Relaxed surfaces of Hf2NbMn8Al (P3m1)

Miller indices refer to the conventional cell with roughly a = 5.1 Å, c = 8.1 Å. A slab's termination, or an adsorbate's site, needn't be the most stable one. Unless it was free, the lattice is the bulk crystal's, which may come from another functional.

A (10-10) slab (2 Al, 4 Hf, 16 Mn and 2 Nb atoms, net moment 11.1 μB), relaxed in r2SCAN with the first 12 atoms held:
24
Lattice="5.1422 0 0 0 8.2865 0 0 0 22.3451" pbc="T T F"
Mn 0 2.447 6.124
Hf 2.571 4.098 6.514
Mn 2.571 1.159 6.696
Mn 1.341 6.739 7.018
Mn 3.801 6.739 7.018
Al 0 4.626 7.828
Mn 0 0.532 7.961
Mn 1.285 2.542 8.503
Mn 3.857 2.542 8.503
Nb 2.571 5.221 9.203
Mn 0 6.768 9.251
Hf 2.571 8.284 9.313
Mn 2.571 2.572 10.558
Mn 0 0.994 10.702
Hf 0 4.082 10.655
Mn 1.271 6.722 11.321
Mn 3.871 6.722 11.321
Al 2.571 4.675 12.104
Mn 2.571 0.512 12.185
Mn 1.251 2.527 12.847
Mn 3.891 2.527 12.847
Nb 0 5.39 13.167
Hf 0 8.245 13.331
Mn 2.571 6.784 13.678

A (10-10) slab (2 Al, 4 Hf, 16 Mn and 2 Nb atoms, net moment 11.3 μB), relaxed in r2SCAN with the first 12 atoms held:
24
Lattice="5.1422 0 0 0 8.2865 0 0 0 22.3451" pbc="T T F"
Mn 2.571 6.758 6.177
Hf 0 8.215 6.507
Nb 0 5.354 6.676
Mn 1.251 2.501 7.001
Mn 3.891 2.501 7.001
Mn 2.571 0.494 7.669
Al 2.571 4.644 7.744
Mn 1.26 6.685 8.523
Mn 3.882 6.685 8.523
Mn 0 0.991 9.115
Hf 0 4.044 9.191
Mn 2.571 2.562 9.313
Hf 2.571 8.261 10.498
Mn 0 6.732 10.582
Nb 2.571 5.176 10.673
Mn 1.301 2.56 11.355
Mn 3.841 2.56 11.355
Mn 0 0.528 11.863
Al 0 4.616 12.036
Mn 1.342 6.734 12.814
Mn 3.8 6.734 12.814
Mn 2.571 1.147 13.13
Hf 2.571 4.093 13.361
Mn 0 2.422 13.719

A (10-10) slab with H added as an adsorbate (4 Al, 1 H, 8 Hf, 32 Mn and 4 Nb atoms, net moment 23.1 μB), relaxed in r2SCAN with the first 24 atoms held:
49
Lattice="5.1422 8.2865 0 -5.1422 8.2865 0 0 0 22.3451" pbc="T T F"
Mn -2.571 6.758 6.177
Mn 2.571 6.758 6.177
Hf 0 8.215 6.507
Hf 0 16.501 6.507
Nb 0 5.354 6.676
Nb 0 13.641 6.676
Mn -1.251 2.501 7.001
Mn 1.251 2.501 7.001
Mn -1.251 10.787 7.001
Mn 1.251 10.787 7.001
Al -2.571 4.644 7.744
Al 2.571 4.644 7.744
Mn -2.571 8.78 7.669
Mn 2.571 8.78 7.669
Mn -3.882 6.685 8.523
Mn -1.26 6.685 8.523
Mn 1.26 6.685 8.523
Mn 3.882 6.685 8.523
Mn 0 0.991 9.115
Mn 0 9.278 9.115
Hf 0 4.044 9.191
Hf 0 12.33 9.191
Mn -2.571 10.848 9.313
Mn 2.571 10.848 9.313
Hf -2.571 8.258 10.497
Hf 2.571 8.255 10.499
Mn -0.014 6.733 10.594
Mn 0.014 15.019 10.594
Nb -2.571 5.174 10.659
Nb 2.571 5.175 10.674
Mn -1.302 2.556 11.351
Mn 1.296 2.56 11.354
Mn -1.296 10.847 11.354
Mn 1.302 10.843 11.351
Mn 0 0.526 11.86
Mn 0 8.812 11.86
Al -0.005 4.616 12.039
Al 0.005 12.902 12.039
Mn -3.806 6.735 12.822
Mn -1.336 6.735 12.822
Mn 1.34 6.734 12.816
Mn 3.803 6.734 12.816
Mn 2.571 9.412 13.134
Mn -2.571 9.452 13.115
Hf -2.571 12.384 13.361
Hf 2.571 12.356 13.357
Mn -0.012 2.425 13.715
Mn 0.012 10.712 13.715
H -2.571 6.053 14.077

A (10-10) slab with H added as an adsorbate (4 Al, 1 H, 8 Hf, 32 Mn and 4 Nb atoms, net moment 22.9 μB), relaxed in r2SCAN with the first 24 atoms held:
49
Lattice="5.1422 8.2865 0 -5.1422 8.2865 0 0 0 22.3451" pbc="T T F"
Mn 0 2.447 6.124
Mn 0 10.734 6.124
Hf -2.571 12.385 6.514
Hf 2.571 12.385 6.514
Mn -2.571 9.445 6.696
Mn 2.571 9.445 6.696
Mn -3.801 6.739 7.018
Mn -1.341 6.739 7.018
Mn 1.341 6.739 7.018
Mn 3.801 6.739 7.018
Al 0 4.626 7.828
Al 0 12.912 7.828
Mn 0 0.532 7.961
Mn 0 8.818 7.961
Mn -1.285 2.542 8.503
Mn 1.285 2.542 8.503
Mn -1.285 10.828 8.503
Mn 1.285 10.828 8.503
Nb -2.571 5.221 9.203
Nb 2.571 5.221 9.203
Mn 0 6.768 9.251
Hf -2.571 8.284 9.313
Hf 2.571 8.284 9.313
Mn 0 15.054 9.251
Mn -2.592 10.864 10.569
Mn 2.592 10.864 10.569
Mn 0 0.981 10.68
Hf 0 4.09 10.65
Mn 0 9.283 10.703
Hf 0 12.362 10.652
Mn -3.875 6.72 11.332
Mn -1.27 6.727 11.318
Mn 1.27 6.727 11.318
Mn 3.875 6.72 11.332
Al -2.565 4.674 12.111
Al 2.565 4.674 12.111
Mn -2.578 8.8 12.183
Mn 2.578 8.8 12.183
Mn -1.233 2.542 12.801
Mn 1.233 2.542 12.801
Mn -1.256 10.813 12.831
Mn 1.256 10.813 12.831
Nb 0 5.403 13.167
Nb 0 13.664 13.158
Hf 0 8.244 13.331
Hf 0 16.567 13.33
Mn -2.577 6.798 13.673
Mn 2.577 6.798 13.673
H 0 2.035 14.071

A (10-10) slab (4 Al, 8 Hf, 32 Mn and 4 Nb atoms, net moment 22.7 μB), relaxed in r2SCAN with the first 24 atoms held:
48
Lattice="5.1422 8.2865 0 -5.1422 8.2865 0 0 0 22.3451" pbc="T T F"
Mn -2.571 6.758 6.177
Mn 2.571 6.758 6.177
Hf 0 8.215 6.507
Hf 0 16.501 6.507
Nb 0 5.354 6.676
Nb 0 13.641 6.676
Mn -1.251 2.501 7.001
Mn 1.251 2.501 7.001
Mn -1.251 10.787 7.001
Mn 1.251 10.787 7.001
Al -2.571 4.644 7.744
Al 2.571 4.644 7.744
Mn -2.571 8.78 7.669
Mn 2.571 8.78 7.669
Mn -3.882 6.685 8.523
Mn -1.26 6.685 8.523
Mn 1.26 6.685 8.523
Mn 3.882 6.685 8.523
Mn 0 0.991 9.115
Mn 0 9.278 9.115
Hf 0 4.044 9.191
Hf 0 12.33 9.191
Mn -2.571 10.848 9.313
Mn 2.571 10.848 9.313
Hf -2.571 8.259 10.498
Hf 2.571 8.259 10.498
Mn 0 6.731 10.584
Mn 0 15.017 10.584
Nb -2.571 5.175 10.674
Nb 2.571 5.174 10.674
Mn -1.301 2.557 11.355
Mn 1.3 2.557 11.355
Mn -1.3 10.844 11.355
Mn 1.301 10.844 11.355
Mn 0 0.525 11.863
Mn 0 8.812 11.863
Al 0 4.612 12.036
Al 0 12.898 12.036
Mn -3.801 6.73 12.815
Mn -1.341 6.73 12.815
Mn 1.342 6.732 12.815
Mn 3.801 6.732 12.815
Mn -2.571 9.433 13.13
Mn 2.571 9.432 13.129
Hf -2.571 12.376 13.359
Hf 2.571 12.374 13.361
Mn 0 2.418 13.721
Mn 0 10.704 13.721

A (10-10) slab with S added as an adsorbate (4 Al, 8 Hf, 32 Mn, 4 Nb and 1 S atoms, net moment 23.7 μB), relaxed in r2SCAN with the first 24 atoms held:
49
Lattice="5.1422 8.2865 0 -5.1422 8.2865 0 0 0 22.3451" pbc="T T F"
Mn 0 2.447 6.124
Mn 0 10.734 6.124
Hf -2.571 12.385 6.514
Hf 2.571 12.385 6.514
Mn -2.571 9.445 6.696
Mn 2.571 9.445 6.696
Mn -3.801 6.739 7.018
Mn -1.341 6.739 7.018
Mn 1.341 6.739 7.018
Mn 3.801 6.739 7.018
Al 0 4.626 7.828
Al 0 12.912 7.828
Mn 0 0.532 7.961
Mn 0 8.818 7.961
Mn -1.285 2.542 8.503
Mn 1.285 2.542 8.503
Mn -1.285 10.828 8.503
Mn 1.285 10.828 8.503
Nb -2.571 5.221 9.203
Nb 2.571 5.221 9.203
Mn 0 6.768 9.251
Hf -2.571 8.284 9.313
Hf 2.571 8.284 9.313
Mn 0 15.054 9.251
Hf -0.003 4.084 10.6
Mn -2.57 10.852 10.564
Mn 2.569 10.853 10.566
Mn -0.003 0.978 10.716
Mn 0.001 9.274 10.694
Hf 0.001 12.362 10.665
Mn -3.877 6.706 11.34
Mn 1.26 6.713 11.328
Mn -1.26 6.712 11.363
Mn 3.868 6.712 11.355
Al -2.54 4.662 12.112
Al 2.556 4.668 12.096
Mn -2.582 8.806 12.198
Mn 2.581 8.804 12.176
Mn -1.227 2.548 12.819
Mn 1.22 2.56 12.796
Mn -1.267 10.819 12.88
Mn 1.265 10.826 12.871
Nb 0.01 13.658 13.173
Nb 0.049 5.154 13.266
Hf 0.035 8.26 13.319
Hf -0.01 16.532 13.344
Mn -2.582 6.779 13.663
Mn 2.535 6.757 13.711
S 0.568 6.634 15.146

A (10-10) slab with S added as an adsorbate (4 Al, 8 Hf, 32 Mn, 4 Nb and 1 S atoms, net moment 22.9 μB), relaxed in r2SCAN with the first 24 atoms held:
49
Lattice="5.1422 8.2865 0 -5.1422 8.2865 0 0 0 22.3451" pbc="T T F"
Mn -2.571 6.758 6.177
Mn 2.571 6.758 6.177
Hf 0 8.215 6.507
Hf 0 16.501 6.507
Nb 0 5.354 6.676
Nb 0 13.641 6.676
Mn -1.251 2.501 7.001
Mn 1.251 2.501 7.001
Mn -1.251 10.787 7.001
Mn 1.251 10.787 7.001
Al -2.571 4.644 7.744
Al 2.571 4.644 7.744
Mn -2.571 8.78 7.669
Mn 2.571 8.78 7.669
Mn -3.882 6.685 8.523
Mn -1.26 6.685 8.523
Mn 1.26 6.685 8.523
Mn 3.882 6.685 8.523
Mn 0 0.991 9.115
Mn 0 9.278 9.115
Hf 0 4.044 9.191
Hf 0 12.33 9.191
Mn -2.571 10.848 9.313
Mn 2.571 10.848 9.313
Hf -2.571 8.263 10.498
Hf 2.567 8.256 10.495
Mn -0.004 6.721 10.584
Mn 0.002 15.014 10.584
Nb -2.575 5.168 10.674
Nb 2.574 5.19 10.652
Mn 1.292 2.545 11.339
Mn -1.305 2.547 11.353
Mn -1.301 10.837 11.356
Mn 1.299 10.836 11.365
Mn -0.018 0.525 11.848
Mn 0.004 8.8 11.857
Al 0.004 4.594 12.039
Al -0.009 12.893 12.047
Mn -3.798 6.729 12.797
Mn -1.344 6.717 12.807
Mn 1.341 6.729 12.812
Mn 3.804 6.746 12.83
Mn 2.575 9.418 13.13
Mn -2.59 9.393 13.154
Hf -2.589 12.384 13.377
Hf 2.578 12.367 13.358
Mn 0.067 10.678 13.708
Mn 0.011 2.401 13.771
S -3.141 10.722 15.119

A (10-10) slab (4 Al, 8 Hf, 32 Mn and 4 Nb atoms, net moment 22.4 μB), relaxed in r2SCAN with the first 24 atoms held:
48
Lattice="5.1422 8.2865 0 -5.1422 8.2865 0 0 0 22.3451" pbc="T T F"
Mn 0 2.447 6.124
Mn 0 10.734 6.124
Hf -2.571 12.385 6.514
Hf 2.571 12.385 6.514
Mn -2.571 9.445 6.696
Mn 2.571 9.445 6.696
Mn -3.801 6.739 7.018
Mn -1.341 6.739 7.018
Mn 1.341 6.739 7.018
Mn 3.801 6.739 7.018
Al 0 4.626 7.828
Al 0 12.912 7.828
Mn 0 0.532 7.961
Mn 0 8.818 7.961
Mn -1.285 2.542 8.503
Mn 1.285 2.542 8.503
Mn -1.285 10.828 8.503
Mn 1.285 10.828 8.503
Nb -2.571 5.221 9.203
Nb 2.571 5.221 9.203
Mn 0 6.768 9.251
Hf -2.571 8.284 9.313
Hf 2.571 8.284 9.313
Mn 0 15.054 9.251
Mn -2.568 10.858 10.558
Mn 2.568 10.858 10.558
Mn 0 0.991 10.704
Hf 0 4.082 10.651
Mn 0 9.28 10.704
Hf 0 12.367 10.657
Mn -3.872 6.723 11.322
Mn -1.271 6.721 11.322
Mn 1.27 6.721 11.321
Mn 3.872 6.722 11.322
Al -2.573 4.675 12.1
Al 2.572 4.674 12.1
Mn -2.569 8.799 12.186
Mn 2.568 8.799 12.186
Mn -1.248 2.528 12.83
Mn 1.246 2.528 12.828
Mn -1.255 10.816 12.865
Mn 1.253 10.816 12.863
Nb 0 5.382 13.166
Nb 0 13.678 13.167
Hf 0 8.241 13.332
Hf 0 16.534 13.334
Mn -2.571 6.784 13.678
Mn 2.571 6.783 13.678
